Relaxed point defects in Sc4Ti3N5 (P63/mmc)

Each is one defect in a periodic cell, named by the atoms that it adds and removes. Nearby atoms may have rearranged, and its site needn't be the most stable one. Unless it was free, the lattice is the bulk crystal's, which may come from another functional.

O in place of one N atom (N69OSc56Ti42), relaxed in r2SCAN:
168
Lattice="-7.7626 -2.689 0 6.2101 -5.3781 0 0 0 35.0843" pbc="T T T"
N -3.094 -5.391 0
N -0.005 -5.394 0
N 3.121 -5.375 0
N -4.674 -2.692 0
N -1.547 -2.674 0
N 1.542 -2.677 0
O 0 0 0
Sc 1.546 -6.274 1.31
Sc -1.553 -6.245 1.335
Sc -6.185 -3.6 1.335
Sc -3.105 -3.585 1.31
Sc 0.004 -3.58 1.31
Sc 3.108 -3.592 1.31
Sc -1.578 -0.911 1.335
N -0.005 -7.175 2.609
N -4.663 -4.476 2.614
N -1.554 -4.49 2.614
N 1.553 -4.482 2.621
N 4.664 -4.485 2.609
N -3.097 -1.79 2.614
N -0.001 -1.786 2.609
Sc -3.107 -5.377 3.921
Sc 0.003 -5.377 3.919
Sc 3.103 -5.376 3.919
Sc -4.656 -2.687 3.921
Sc -1.552 -2.691 3.921
Sc 1.552 -2.692 3.919
Sc 0 0 3.916
N -1.553 -6.275 5.274
N 1.553 -6.275 5.272
N -6.21 -3.585 5.274
N -3.105 -3.585 5.27
N -0.001 -3.585 5.272
N 3.106 -3.585 5.272
N -1.552 -0.897 5.274
Ti -0.001 -7.17 6.41
Ti -4.659 -4.481 6.412
Ti -1.552 -4.483 6.412
Ti 1.553 -4.482 6.414
Ti 4.657 -4.483 6.41
Ti -3.104 -1.792 6.412
Ti 0.001 -1.792 6.41
Ti -3.105 -5.378 8.766
Ti -0.001 -5.378 8.766
Ti 3.105 -5.379 8.766
Ti -4.658 -2.689 8.766
Ti -1.552 -2.689 8.766
Ti 1.553 -2.689 8.766
Ti 0 0 8.766
Ti 0 -7.171 11.127
Ti -4.658 -4.482 11.127
Ti -1.553 -4.482 11.127
Ti 1.553 -4.482 11.127
Ti 4.658 -4.482 11.127
Ti -3.105 -1.793 11.127
Ti 0 -1.793 11.127
N -1.553 -6.274 12.256
N 1.553 -6.274 12.256
N -6.21 -3.585 12.256
N -3.105 -3.585 12.255
N 0 -3.585 12.256
N 3.105 -3.585 12.256
N -1.553 -0.896 12.256
Sc -3.105 -5.378 13.631
Sc 0 -5.378 13.631
Sc 3.105 -5.378 13.631
Sc -4.658 -2.689 13.631
Sc -1.553 -2.689 13.631
Sc 1.553 -2.689 13.631
Sc 0 0 13.631
N 0 -7.171 14.912
N -4.658 -4.482 14.912
N -1.553 -4.482 14.912
N 1.553 -4.482 14.912
N 4.658 -4.482 14.912
N -3.105 -1.793 14.912
N 0 -1.793 14.912
Sc -1.553 -6.274 16.235
Sc 1.553 -6.274 16.235
Sc -6.21 -3.585 16.235
Sc -3.105 -3.585 16.235
Sc 0 -3.585 16.235
Sc 3.105 -3.585 16.235
Sc -1.553 -0.896 16.235
N -3.105 -5.378 17.542
N 0 -5.378 17.542
N 3.105 -5.378 17.542
N -4.658 -2.689 17.542
N -1.553 -2.689 17.542
N 1.553 -2.689 17.542
N 0 0 17.542
Sc 0 -7.171 18.849
Sc -4.658 -4.482 18.849
Sc -1.553 -4.482 18.849
Sc 1.553 -4.482 18.849
Sc 4.658 -4.482 18.849
Sc -3.105 -1.793 18.849
Sc 0 -1.793 18.849
N -1.553 -6.274 20.172
N 1.553 -6.274 20.172
N -6.21 -3.585 20.172
N -3.105 -3.585 20.172
N 0 -3.585 20.172
N 3.105 -3.585 20.172
N -1.553 -0.896 20.172
Sc -3.105 -5.378 21.453
Sc 0 -5.378 21.453
Sc 3.105 -5.378 21.453
Sc -4.658 -2.689 21.453
Sc -1.553 -2.689 21.453
Sc 1.553 -2.689 21.453
Sc 0 0 21.453
N 0 -7.171 22.829
N -4.658 -4.482 22.829
N -1.553 -4.482 22.829
N 1.553 -4.482 22.829
N 4.658 -4.482 22.829
N -3.105 -1.793 22.829
N 0 -1.793 22.829
Ti -1.552 -6.274 23.957
Ti 1.553 -6.274 23.957
Ti -6.21 -3.585 23.957
Ti -3.105 -3.585 23.957
Ti 0 -3.585 23.957
Ti 3.105 -3.585 23.957
Ti -1.553 -0.896 23.957
Ti -3.105 -5.379 26.318
Ti 0 -5.378 26.318
Ti 3.105 -5.378 26.318
Ti -4.658 -2.689 26.318
Ti -1.552 -2.689 26.318
Ti 1.553 -2.689 26.318
Ti 0 0 26.319
Ti -1.553 -6.275 28.674
Ti 1.552 -6.275 28.673
Ti -6.21 -3.585 28.674
Ti -3.105 -3.585 28.67
Ti 0 -3.584 28.673
Ti 3.106 -3.586 28.673
Ti -1.552 -0.897 28.674
N -0.001 -7.17 29.81
N -4.658 -4.482 29.813
N -1.552 -4.482 29.813
N 1.553 -4.482 29.814
N 4.658 -4.482 29.81
N -3.105 -1.792 29.813
N 0.001 -1.792 29.81
Sc -3.105 -5.375 31.165
Sc 0 -5.376 31.164
Sc 3.103 -5.38 31.164
Sc -4.655 -2.691 31.165
Sc -1.555 -2.69 31.165
Sc 1.555 -2.69 31.164
Sc 0 0 31.169
N -1.552 -6.281 32.475
N 1.545 -6.277 32.471
N -6.216 -3.583 32.475
N -3.105 -3.585 32.464
N 0.002 -3.578 32.471
N 3.111 -3.591 32.471
N -1.547 -0.893 32.475
Sc 0.025 -7.156 33.749
Sc 4.632 -4.467 33.749
Sc 0 -1.822 33.749
Sc -4.66 -4.476 33.775
Sc -1.557 -4.487 33.775
Sc 1.553 -4.482 33.775
Sc -3.098 -1.794 33.775
